Relaxed structures from a DFT study of O on C's site next to P on Si's site in SiC (P63mc)

They can include metastable forms and reference structures, such as a clean host or a free molecule. Learned potentials proposed many of the starting structures, and made any amorphous part.

A periodic cell (C199OPSi199, charge +1), relaxed in r2SCAN:
400
Lattice="15.3894 0 0 -7.6947 13.3276 0 0 0 20.1543" pbc="T T T"
Si 6.154 0 0
Si 9.232 0.001 0.001
Si 12.31 0.001 -0.002
Si -1.54 2.666 -0.002
Si 7.693 2.666 -0.001
Si 10.771 2.666 -0.001
Si -3.079 5.332 0.001
Si 0 5.331 0.001
Si 3.078 5.331 -0.001
Si 9.233 5.332 -0.001
Si -4.618 7.998 0
Si -1.539 7.998 0.004
Si 1.539 7.996 0.003
Si 4.617 7.996 -0.001
Si -3.079 10.663 0.001
Si -0.001 10.662 0.004
Si 3.078 10.662 0.001
C 3.074 0.003 1.889
C 6.151 0.001 1.892
C 9.229 0.002 1.891
C 12.307 0.002 1.888
C 15.384 0.003 1.885
C 1.535 2.669 1.886
C 4.615 2.667 1.888
C 7.691 2.667 1.89
C 10.769 2.668 1.889
C 13.846 2.669 1.888
C -0.004 5.335 1.891
C 3.076 5.333 1.888
C 6.154 5.332 1.888
C 9.231 5.334 1.89
C 12.308 5.334 1.891
C -4.62 8 1.892
C -1.543 8.002 1.897
C 1.536 7.999 1.893
C 4.614 7.997 1.888
C 7.692 7.998 1.888
C -3.083 10.665 1.893
C -0.007 10.663 1.897
C 3.073 10.663 1.891
C 6.151 10.664 1.886
C 9.23 10.664 1.889
Si -0.005 1.781 2.514
Si 3.073 1.783 2.512
Si 6.152 1.778 2.519
Si 9.23 1.779 2.519
Si 12.307 1.78 2.517
Si -1.543 4.446 2.519
Si 1.535 4.447 2.516
Si 4.615 4.445 2.517
Si 7.692 4.444 2.518
Si 10.769 4.445 2.519
Si -3.081 7.111 2.522
Si -0.004 7.112 2.522
Si 3.075 7.11 2.519
Si 6.153 7.109 2.517
Si 9.231 7.11 2.519
Si -4.621 9.777 2.52
Si -1.548 9.779 2.529
Si 1.533 9.775 2.522
Si 4.611 9.774 2.516
Si 7.688 9.775 2.512
Si -6.163 12.443 2.511
Si -3.083 12.441 2.52
Si -0.004 12.441 2.522
Si 3.073 12.441 2.519
Si 6.15 12.442 2.514
C -0.008 1.783 4.412
C 3.07 1.788 4.409
C 6.15 1.777 4.419
C 9.229 1.779 4.416
C 12.305 1.781 4.414
C -1.544 4.448 4.415
C 4.613 4.446 4.415
C 7.692 4.444 4.416
C 10.769 4.446 4.416
C 1.533 4.451 4.412
C -3.083 7.114 4.42
C -0.009 7.117 4.42
C 3.073 7.111 4.415
C 6.151 7.11 4.415
C 9.231 7.113 4.419
C -4.627 9.78 4.424
C -1.559 9.785 4.439
C 1.527 9.777 4.42
C 4.607 9.775 4.412
C 7.681 9.775 4.409
C -6.167 12.446 4.409
C -3.089 12.445 4.424
C -0.007 12.441 4.42
C 3.07 12.441 4.415
C 6.147 12.443 4.412
Si 3.064 0.016 5.017
Si 6.152 0 5.041
Si 9.228 0.002 5.039
Si 12.302 0.004 5.035
Si 15.376 0.008 5.03
Si 1.529 2.677 5.03
Si 4.612 2.67 5.033
Si 7.691 2.667 5.037
Si 10.767 2.669 5.037
Si 13.842 2.672 5.035
Si -0.006 5.338 5.037
Si 3.074 5.335 5.035
Si 6.153 5.333 5.036
Si 9.231 5.333 5.037
Si 12.307 5.335 5.039
Si -4.619 8 5.041
Si -1.548 8.002 5.048
Si 1.534 8 5.04
Si 4.611 7.998 5.035
Si 7.688 7.999 5.033
Si -0.009 10.667 5.048
Si 3.068 10.664 5.037
Si 6.141 10.665 5.03
Si 9.213 10.666 5.017
Si -3.101 10.676 5.057
C 3.055 0.028 6.913
C 9.225 0 6.93
C 12.299 0.004 6.926
C 15.372 0.01 6.924
C 1.526 2.682 6.92
C 4.61 2.666 6.926
C 7.689 2.665 6.928
C 10.766 2.67 6.928
C 13.841 2.674 6.926
C -3.082 5.339 6.93
C -0.006 5.342 6.927
C 3.075 5.334 6.926
C 6.154 5.332 6.928
C 9.232 5.336 6.928
C -4.616 8.006 6.938
C -1.549 8.01 6.942
C 1.535 7.999 6.93
C 4.613 7.998 6.926
C 7.691 8.003 6.926
C -0.017 10.664 6.942
C 3.065 10.662 6.927
C 6.135 10.665 6.92
C 9.198 10.668 6.913
C -1.547 13.322 6.938
C -3.131 10.693 7.001
Si 1.508 0.918 7.546
Si 4.611 0.889 7.54
Si 9.23 8.89 7.54
Si -4.704 11.601 7.482
Si 7.654 11.563 7.546
Si 7.689 0.888 7.559
Si 10.762 0.893 7.558
Si 13.831 0.9 7.554
Si -0.013 3.568 7.555
Si 3.071 3.559 7.553
Si 6.152 3.554 7.554
Si 9.228 3.557 7.557
Si 12.302 3.561 7.558
Si -1.543 6.226 7.564
Si 1.537 6.222 7.559
Si 4.615 6.221 7.556
Si 7.693 6.223 7.554
Si 10.77 6.224 7.559
Si -3.082 8.895 7.584
Si 0.001 8.885 7.568
Si 3.075 8.886 7.559
Si 6.148 8.889 7.553
Si -1.55 11.55 7.584
Si 1.532 11.551 7.564
Si 4.598 11.555 7.555
O -5.146 11.856 9.192
C 4.588 0.835 9.436
C 1.494 0.937 9.446
C 13.826 0.903 9.45
C 9.266 8.937 9.436
C 7.63 11.566 9.446
C 7.679 0.875 9.455
C 10.759 0.894 9.454
C 3.075 3.549 9.45
C 6.149 3.542 9.45
C -0.014 3.567 9.451
C 9.227 3.558 9.454
C 12.3 3.563 9.454
C -1.532 6.212 9.459
C 1.545 6.213 9.455
C 4.621 6.217 9.452
C 7.702 6.232 9.45
C 10.777 6.24 9.455
C -3.017 8.876 9.498
C 0.022 8.873 9.464
C 3.087 8.883 9.455
C 6.158 8.89 9.45
C -1.501 11.503 9.498
C 1.549 11.548 9.459
C 4.599 11.556 9.451
Si 3.006 0.067 10.046
Si 9.14 10.69 10.046
Si 12.295 0.005 10.077
Si 15.352 0.022 10.074
Si 1.519 2.696 10.078
Si 4.607 2.654 10.072
Si 7.691 2.66 10.078
Si 10.766 2.67 10.078
Si 13.838 2.677 10.077
Si -3.076 5.337 10.081
Si 0.004 5.331 10.081
Si 3.084 5.328 10.077
Si 6.157 5.33 10.075
Si 9.237 5.338 10.078
Si -4.6 8.012 10.088
Si -1.497 7.973 10.1
Si 1.557 7.986 10.084
Si 4.622 7.993 10.077
Si 7.7 8.011 10.072
Si 0.042 10.638 10.1
Si 3.08 10.659 10.081
Si 6.119 10.664 10.078
Si -1.544 13.306 10.088
Si 1.535 13.323 10.081
P -2.983 10.607 10.157
C -6.122 10.685 11.913
C -4.62 13.287 11.913
C 12.309 0.001 11.965
C 15.383 0.003 11.96
C -1.541 2.667 11.965
C 1.54 2.661 11.963
C 4.619 2.651 11.957
C 7.696 2.661 11.965
C 10.772 2.666 11.967
C -3.074 5.332 11.969
C 0.01 5.323 11.97
C 3.086 5.324 11.965
C 6.162 5.327 11.963
C 9.239 5.332 11.965
C -4.606 7.999 11.966
C -1.514 7.98 11.983
C 1.554 7.988 11.973
C 4.627 7.993 11.965
C 7.708 8.001 11.957
C -2.999 10.617 11.993
C 0.027 10.649 11.983
C 3.09 10.658 11.97
C 6.16 10.663 11.963
C -1.536 13.317 11.966
C 1.54 13.324 11.969
Si -0.004 1.78 12.597
Si 3.08 1.767 12.578
Si 6.161 1.77 12.597
Si 9.236 1.774 12.599
Si 12.31 1.778 12.598
Si -1.534 4.442 12.601
Si 1.547 4.438 12.602
Si 4.623 4.436 12.594
Si 7.7 4.439 12.596
Si 10.777 4.442 12.599
Si -3.063 7.104 12.604
Si 0.02 7.093 12.61
Si 3.091 7.101 12.601
Si 6.164 7.106 12.594
Si 9.242 7.107 12.597
Si -1.484 9.742 12.635
Si -4.595 9.771 12.585
Si 1.562 9.763 12.61
Si 4.625 9.769 12.602
Si 7.704 9.777 12.578
Si -6.164 12.444 12.588
Si -3.064 12.422 12.585
Si 0.011 12.428 12.604
Si 3.081 12.436 12.601
Si 6.151 12.441 12.597
C 0.001 1.775 14.489
C 3.082 1.762 14.474
C 6.16 1.771 14.489
C 9.237 1.774 14.493
C 12.314 1.776 14.492
C -1.534 4.441 14.494
C 1.546 4.436 14.494
C 4.623 4.435 14.488
C 7.7 4.439 14.49
C 10.777 4.441 14.493
C -3.069 7.107 14.496
C 0.013 7.1 14.502
C 3.088 7.102 14.495
C 6.165 7.106 14.488
C 9.242 7.107 14.489
C -4.606 9.776 14.477
C -1.516 9.76 14.517
C 1.553 9.767 14.502
C 4.626 9.77 14.494
C 7.71 9.777 14.474
C -6.152 12.437 14.478
C -3.074 12.429 14.477
C 0.005 12.432 14.496
C 3.082 12.436 14.494
C 6.158 12.439 14.489
Si 0.001 -0.001 15.112
Si 12.313 -0.001 15.117
Si -1.537 2.664 15.117
Si 1.543 2.659 15.111
Si 4.621 2.658 15.11
Si 7.699 2.662 15.116
Si 10.775 2.664 15.117
Si -3.073 5.329 15.119
Si 0.007 5.324 15.122
Si 3.085 5.326 15.117
Si 6.162 5.328 15.113
Si 9.239 5.329 15.116
Si -4.609 7.995 15.113
Si -1.526 7.986 15.13
Si 1.55 7.99 15.124
Si 4.625 7.993 15.117
Si 7.703 7.996 15.11
Si -6.146 10.662 15.109
Si -3.064 10.654 15.115
Si 0.016 10.656 15.13
Si 3.087 10.659 15.122
Si 6.164 10.662 15.111
Si -4.612 13.319 15.109
Si -1.534 13.322 15.113
Si 1.543 13.325 15.119
C 12.314 -0.001 17.004
C -1.537 2.664 17.004
C 1.543 2.661 17
C 4.618 2.661 16.999
C 7.696 2.663 17.003
C 10.774 2.665 17.005
C -3.075 5.33 17.007
C 0.004 5.327 17.009
C 3.082 5.328 17.005
C 6.158 5.33 17.001
C 9.236 5.331 17.003
C -4.613 7.998 17.001
C -1.534 7.991 17.014
C 1.544 7.994 17.011
C 4.621 7.995 17.005
C 7.699 7.998 16.999
C -6.151 10.661 16.997
C -3.073 10.659 17.003
C 0.007 10.66 17.014
C 3.083 10.661 17.009
C 6.162 10.661 17
C -7.691 13.326 17
C -4.614 13.324 16.997
C -1.538 13.324 17.001
C 1.541 13.326 17.007
Si 1.542 0.886 17.631
Si 4.619 0.886 17.632
Si 7.696 0.887 17.635
Si 10.774 0.888 17.636
Si 13.852 0.888 17.634
Si 0.003 3.551 17.635
Si 3.08 3.551 17.633
Si 6.157 3.552 17.632
Si 9.235 3.553 17.635
Si 12.313 3.553 17.636
Si -1.536 6.216 17.642
Si 1.543 6.217 17.638
Si 4.62 6.218 17.635
Si 7.697 6.219 17.632
Si 10.775 6.219 17.635
Si -3.074 8.883 17.637
Si 0.005 8.882 17.642
Si 3.082 8.883 17.638
Si 6.159 8.884 17.633
Si 9.237 8.885 17.632
Si -4.613 11.548 17.633
Si -1.535 11.548 17.637
Si 1.544 11.55 17.642
Si 4.621 11.55 17.635
Si 7.698 11.549 17.631
C 1.539 0.888 19.527
C 4.616 0.888 19.528
C 7.693 0.888 19.531
C 10.771 0.889 19.532
C 13.85 0.889 19.529
C 0 3.554 19.53
C 3.078 3.553 19.529
C 6.155 3.554 19.528
C 9.232 3.555 19.531
C 12.311 3.555 19.532
C -1.539 6.22 19.536
C 1.539 6.219 19.533
C 4.617 6.219 19.53
C 7.694 6.22 19.528
C 10.772 6.221 19.531
C -3.078 8.886 19.533
C 0 8.885 19.537
C 3.078 8.885 19.533
C 6.156 8.885 19.529
C 9.234 8.886 19.528
C -4.617 11.551 19.529
C -1.54 11.55 19.533
C 1.539 11.551 19.536
C 4.617 11.551 19.53
C 7.695 11.551 19.527
Si -0.001 0.001 20.149
Si 3.077 0 20.151
Si 1.538 2.666 20.151
Si 4.616 2.666 20.151
Si 6.155 5.331 20.151
Si 7.694 7.997 20.151
Si -6.156 10.662 20.151
Si 6.155 10.663 20.151
